Relaxed surfaces of Ta2Si (I4/mcm)

Miller indices refer to the conventional cell with roughly a = 6.2 Å, c = 5.0 Å. A slab's termination, or an adsorbate's site, needn't be the most stable one. Unless it was free, the lattice is the bulk crystal's, which may come from another functional.

A (521) slab (20 Si and 40 Ta atoms), relaxed in r2SCAN:
60
Lattice="8.7385 0 0 -2.1676 9.8389 0 0 0 25.5125" pbc="T T F"
Si 3.224 1.632 7.427
Ta 5.487 0.096 7.759
Si 5.37 2.739 7.848
Ta 2.016 7.342 7.894
Ta 4.655 7.267 7.851
Ta 3.259 4.194 8.09
Si 7.7 3.99 8.434
Ta 1.118 2.444 8.786
Si 1.025 5.109 8.901
Ta 0.418 9.436 8.886
Ta 6.091 9.414 8.941
Ta -1.09 6.634 9.051
Ta 5.525 4.678 9.715
Si 3.304 6.154 9.744
Ta 6.932 1.837 9.801
Ta 3.983 1.881 9.995
Ta 3.304 8.774 10.175
Si 5.469 7.287 10.28
Si -1.085 8.498 10.821
Ta 1.067 6.954 10.897
Ta 2.525 4.076 11.045
Ta -0.343 4.156 11.04
Ta 1.147 1.245 11.239
Si 1.116 9.578 11.386
Si 5.489 0.915 11.916
Ta 5.492 9.256 12.051
Ta 6.966 6.34 12.165
Ta 3.99 6.387 12.227
Ta 5.465 3.513 12.31
Si 7.671 2.024 12.428
Si 1.087 3.143 13.084
Ta 3.293 1.654 13.202
Ta 2.6 8.619 13.285
Ta -0.376 8.666 13.347
Ta 1.098 5.749 13.461
Si 3.268 4.251 13.596
Si 5.475 5.428 14.126
Ta 7.611 3.921 14.273
Ta 0.363 1.01 14.473
Ta 6.233 1.091 14.467
Ta 5.523 8.051 14.615
Si -1.063 6.508 14.691
Si 1.121 7.718 15.232
Ta 3.286 6.232 15.338
Ta 4.775 3.285 15.517
Ta 1.826 3.33 15.712
Ta 3.233 0.489 15.797
Si 3.286 8.852 15.769
Ta -1.058 8.371 16.462
Si 7.733 0.057 16.612
Ta 0.5 5.592 16.572
Ta 6.172 5.57 16.626
Ta 7.64 2.723 16.727
Si 1.058 1.177 17.079
Ta 5.499 0.973 17.423
Ta 4.574 7.664 17.618
Si 3.388 2.428 17.665
Ta 1.935 7.739 17.661
Ta 3.271 5.071 17.753
Si 5.534 3.534 18.085

A (314) slab (20 Si and 40 Ta atoms), relaxed in r2SCAN:
60
Lattice="5.0395 0 0 2.5114 17.9865 0 0 0 24.8024" pbc="T T F"
Si 4.491 17.058 7.453
Si 5.808 8.224 7.565
Ta 7.054 16.356 7.746
Ta 0.606 1.254 7.828
Ta 1.889 5.896 8
Ta 3.27 9.068 8.105
Si 1.971 3.385 8.439
Si 5.689 12.505 8.527
Ta 3.215 11.79 8.639
Ta 4.369 14.738 8.673
Ta 3.178 1.063 8.839
Ta 4.5 4.115 8.85
Ta 5.665 10.052 9.438
Ta 4.363 6.896 9.478
Si 1.835 7.71 9.772
Si 5.665 16.637 9.823
Ta 6.967 14.364 9.947
Ta 3.178 17.384 9.937
Ta 0.685 2.199 10.594
Ta 1.865 5.162 10.599
Si 3.191 2.903 10.739
Si 1.88 11.89 10.844
Ta 3.239 9.604 10.953
Ta 4.417 12.597 11.02
Ta 3.133 0.44 11.711
Ta 4.405 15.348 11.73
Si 3.154 7.138 11.84
Si 6.929 16.126 11.91
Ta 4.448 4.858 11.988
Ta 5.669 7.891 12.03
Ta 5.691 10.612 12.772
Ta 6.912 13.645 12.815
Si 4.431 2.377 12.893
Si 3.166 11.365 12.963
Ta 0.676 0.077 13.092
Ta 1.915 3.155 13.073
Ta 1.903 5.906 13.782
Ta 3.081 8.899 13.85
Si 4.44 6.613 13.958
Si 3.13 15.6 14.063
Ta 4.455 13.341 14.204
Ta 5.636 16.304 14.208
Ta 3.142 1.119 14.865
Ta 4.393 4.139 14.856
Si 0.656 1.866 14.979
Si 4.486 10.793 15.03
Ta 1.957 11.607 15.324
Ta 5.695 8.451 15.365
Ta 6.86 14.388 15.953
Ta 3.142 17.44 15.964
Ta 1.951 3.765 16.13
Ta 3.105 6.713 16.163
Si 5.671 5.998 16.276
Si 4.349 15.118 16.364
Ta 3.05 9.436 16.697
Ta 4.432 12.607 16.802
Ta 5.714 17.249 16.974
Ta 4.306 2.147 17.057
Si 5.552 10.279 17.237
Si 1.83 1.445 17.349

A (413) slab (20 Si and 40 Ta atoms), relaxed in r2SCAN:
60
Lattice="5.0395 0 0 1.2809 17.0456 0 0 0 26.6398" pbc="T T F"
Si 4.451 14.881 7.368
Ta 3.017 0.333 7.937
Ta 1.838 15.481 8.13
Si 4.374 2.599 8.371
Ta 5.666 12.948 8.792
Si 3.158 13.425 8.905
Ta 4.43 5.092 9.001
Ta 3.201 10.86 9.128
Ta 1.853 3.195 9.166
Si 0.628 7.436 9.476
Ta 0.606 0.643 9.72
Ta 5.672 9.994 10.005
Ta 4.409 15.581 9.991
Ta 3.161 8.048 10.125
Si 3.145 1.229 10.287
Ta 1.879 5.423 10.754
Si 1.879 12.161 10.867
Ta 4.429 3.388 11.077
Ta 1.879 14.739 11.071
Si 4.406 6.048 11.33
Ta 4.369 12.787 11.296
Si 3.158 16.877 11.925
Ta 3.123 10.144 11.995
Ta 1.835 2.464 12.181
Ta 0.649 8.147 12.157
Ta 4.4 0.413 12.434
Si 5.644 10.776 12.497
Si 3.12 4.619 12.996
Ta 4.441 14.908 13.153
Ta 3.091 7.23 13.261
Ta 1.949 12.861 13.378
Ta 0.598 5.184 13.487
Si 1.92 15.472 13.644
Si 4.435 9.316 14.143
Ta 4.399 2.633 14.206
Ta 1.924 0.583 14.459
Ta 4.391 11.945 14.482
Ta 1.917 9.948 14.644
Si 1.881 3.215 14.715
Ta 0.67 7.305 15.344
Si 5.673 14.044 15.31
Ta 3.16 5.353 15.569
Ta 5.65 16.704 15.563
Si 3.161 7.931 15.773
Ta 3.16 14.669 15.886
Si 0.614 1.817 16.353
Ta 1.878 12.044 16.515
Ta 0.63 4.511 16.649
Ta 4.407 10.098 16.635
Ta 3.152 2.403 16.919
Si 4.412 12.656 17.164
Ta 1.839 9.232 17.511
Ta 3.186 16.897 17.473
Ta 5.649 15 17.639
Si 1.882 6.667 17.734
Ta 4.413 7.144 17.847
Si 4.424 0.448 18.268
Ta 3.202 4.611 18.51
Ta 0.742 2.713 18.703
Si 0.589 5.211 19.272

A (314) slab (20 Si and 40 Ta atoms), relaxed in r2SCAN:
60
Lattice="5.0395 0 0 2.5114 17.9865 0 0 0 25.4959" pbc="T T F"
Si 3.283 17.745 7.406
Ta 3.271 0.604 7.943
Ta 4.328 15.387 7.85
Si 0.669 3.999 8.304
Si 4.459 12.879 8.344
Ta 3.225 3.291 8.466
Ta 4.338 6.125 8.731
Ta 1.951 13.75 8.821
Ta 5.809 10.664 8.897
Ta 0.63 1.579 9.289
Si 5.746 8.175 9.338
Ta 6.868 16.437 9.293
Si 4.345 17.228 9.606
Ta 1.899 5.883 9.766
Ta 3.225 8.866 9.753
Ta 3.164 11.643 10.383
Ta 4.373 14.715 10.453
Si 5.669 12.463 10.633
Si 1.901 3.417 10.662
Ta 3.243 1.132 10.803
Ta 4.446 4.156 10.817
Ta 4.447 6.953 11.488
Ta 5.637 9.948 11.491
Si 1.911 7.681 11.671
Si 5.674 16.655 11.672
Ta 6.98 14.375 11.839
Ta 3.147 17.394 11.876
Ta 0.629 2.156 12.584
Ta 1.861 5.202 12.6
Si 1.906 11.885 12.714
Si 3.151 2.917 12.782
Ta 3.196 9.6 12.896
Ta 4.427 12.647 12.912
Ta 4.42 15.395 13.62
Ta 3.116 0.428 13.657
Si 3.146 7.121 13.824
Si 6.934 16.134 13.824
Ta 4.459 4.855 14.005
Ta 5.649 7.85 14.008
Ta 5.65 10.646 14.679
Ta 6.853 13.671 14.693
Si 3.155 11.385 14.834
Si 4.427 2.339 14.863
Ta 0.683 0.088 15.043
Ta 1.893 3.16 15.113
Ta 1.831 5.937 15.742
Ta 3.158 8.919 15.73
Si 3.223 15.561 15.89
Si 4.35 6.627 16.158
Ta 4.426 13.224 16.207
Ta 5.739 16.352 16.203
Ta 4.287 4.139 16.599
Ta 3.105 1.053 16.674
Ta 5.758 8.677 16.765
Ta 1.832 11.512 17.03
Si 0.597 1.923 17.152
Si 4.387 10.804 17.191
Ta 6.825 14.198 17.553
Ta 3.239 17.402 17.646
Si 4.285 15.044 18.09

A (213) slab (16 Si and 32 Ta atoms), relaxed in r2SCAN:
48
Lattice="5.0395 0 0 -1.2641 13.2669 0 0 0 25.6739" pbc="T T F"
Si -0.492 13.105 7.392
Ta 3.278 0.705 7.856
Si 0.66 4.129 7.949
Ta 0.653 10.833 8.016
Ta 3.216 3.434 8.175
Ta 4.342 6.29 8.223
Si 0.718 8.39 8.674
Ta 3.246 9.135 9.024
Ta 0.628 1.793 9.127
Ta 1.896 6.123 9.25
Ta 3.096 11.942 9.391
Si 0.57 12.764 9.639
Si 1.898 3.74 10.353
Ta 4.445 4.491 10.448
Ta 3.237 1.469 10.67
Ta 0.596 10.312 10.675
Ta -0.577 7.345 10.913
Si 1.928 8.081 11.005
Si 1.895 12.355 11.744
Ta -0.629 13.102 11.881
Ta 1.874 5.689 12.138
Ta 3.191 10.112 12.09
Ta 0.615 2.63 12.367
Si 3.145 3.395 12.487
Si 3.175 7.714 13.187
Ta 0.666 8.479 13.307
Ta 4.446 5.419 13.536
Ta 3.129 0.997 13.584
Ta 0.646 11.273 13.793
Si 3.161 12.021 13.93
Si 4.392 3.028 14.669
Ta 1.858 3.763 14.761
Ta 0.685 0.797 14.999
Ta 3.083 9.64 15.004
Ta 1.876 6.618 15.226
Si -0.617 7.369 15.321
Si -0.553 11.612 16.035
Ta 1.96 12.434 16.283
Ta 4.425 4.985 16.424
Ta 0.653 9.316 16.546
Ta 3.075 1.973 16.65
Si 0.563 2.719 17
Ta 1.978 4.818 17.451
Ta 3.104 7.674 17.499
Ta 0.628 0.276 17.658
Si 0.621 6.98 17.725
Ta 3.043 10.404 17.818
Si 0.509 11.27 18.282

A (213) slab (16 Si and 32 Ta atoms), relaxed in r2SCAN:
48
Lattice="5.0395 0 0 -1.2641 13.2669 0 0 0 26.3658" pbc="T T F"
Si 0.726 12.621 7.633
Ta 0.649 1.584 7.871
Ta 3.284 11.916 7.968
Si 1.971 3.779 8.317
Ta 4.54 4.499 8.809
Ta 3.181 1.448 8.871
Si 1.932 8.105 9.047
Ta 0.611 10.37 8.984
Ta -0.527 7.324 9.221
Si 1.892 12.37 10.01
Ta 1.881 5.697 10.137
Ta -0.593 13.116 10.069
Ta 3.195 10.095 10.285
Ta 0.637 2.691 10.544
Si 3.135 3.407 10.669
Si 3.124 7.684 11.369
Ta 0.62 8.395 11.509
Ta 4.486 5.445 11.693
Ta 3.142 1.018 11.807
Ta 0.651 11.229 11.999
Si 3.171 12.003 12.11
Si 4.432 3.076 12.832
Ta 1.912 3.816 12.96
Ta 0.662 0.794 13.174
Ta 3.147 9.595 13.192
Ta 1.897 6.573 13.405
Si -0.623 7.313 13.534
Si -0.626 11.653 14.256
Ta 1.894 12.427 14.366
Ta 0.667 9.372 14.559
Ta 4.363 4.944 14.673
Ta 3.189 1.994 14.857
Si 0.685 2.705 14.996
Si 0.674 6.982 15.697
Ta 3.172 7.698 15.822
Ta 0.614 0.294 16.081
Ta 1.928 4.692 16.229
Ta 3.138 10.54 16.297
Si 0.653 11.286 16.356
Ta 4.336 3.065 17.145
Si 1.877 2.284 17.318
Ta 3.198 0.019 17.382
Ta 0.628 8.941 17.495
Ta 4.309 5.89 17.557
Si 1.838 6.61 18.049
Ta -0.739 11.74 18.398
Ta 3.16 8.805 18.495
Si 1.819 11.035 18.733

A (510) slab (18 Si and 36 Ta atoms), relaxed in r2SCAN:
54
Lattice="5.0479 0 0 -2.524 15.7272 0 0 0 25.7436" pbc="T T F"
Ta 2.524 14.885 7.805
Si 1.195 1.455 7.9
Si 3.853 1.455 7.9
Ta 0 12.874 8.187
Ta 2.524 5.462 8.475
Ta 0 3.594 8.788
Ta 2.524 8.393 8.884
Si -1.27 10.733 8.926
Si 1.27 10.733 8.926
Ta 0 6.59 9.216
Ta 0 15.325 9.245
Ta 2.524 13.01 9.708
Ta 2.524 2.61 9.89
Ta 0 0.694 10.218
Si 1.272 4.803 10.632
Si 3.776 4.803 10.632
Ta 0 9.018 10.553
Ta 0 12.159 10.893
Ta 2.524 7.01 11.115
Ta 2.524 10.329 11.318
Si -1.255 14.532 11.543
Si 1.255 14.532 11.543
Ta 0 2.948 11.947
Ta 2.524 1.065 12.265
Ta 0 6.201 12.432
Ta 2.524 4.27 12.844
Si -1.257 8.468 12.872
Si 1.257 8.468 12.872
Ta 2.524 12.667 12.9
Ta 0 10.736 13.312
Ta 0 0.145 13.479
Ta 0 13.989 13.796
Si 1.255 2.405 14.201
Si 3.793 2.405 14.201
Ta 2.524 6.608 14.426
Ta 2.524 9.927 14.629
Ta 0 4.778 14.85
Si -1.272 12.134 15.111
Si 1.272 12.134 15.111
Ta 0 7.919 15.19
Ta 2.524 0.516 15.525
Ta 2.524 14.327 15.853
Ta 2.524 3.927 16.036
Ta 0 1.612 16.499
Ta 0 10.347 16.527
Si 1.27 6.204 16.818
Si 3.778 6.204 16.818
Ta 2.524 8.544 16.859
Ta 0 13.343 16.956
Ta 2.524 11.475 17.269
Ta 0 4.063 17.556
Si -1.195 15.482 17.843
Si 1.195 15.482 17.843
Ta 2.524 2.052 17.939
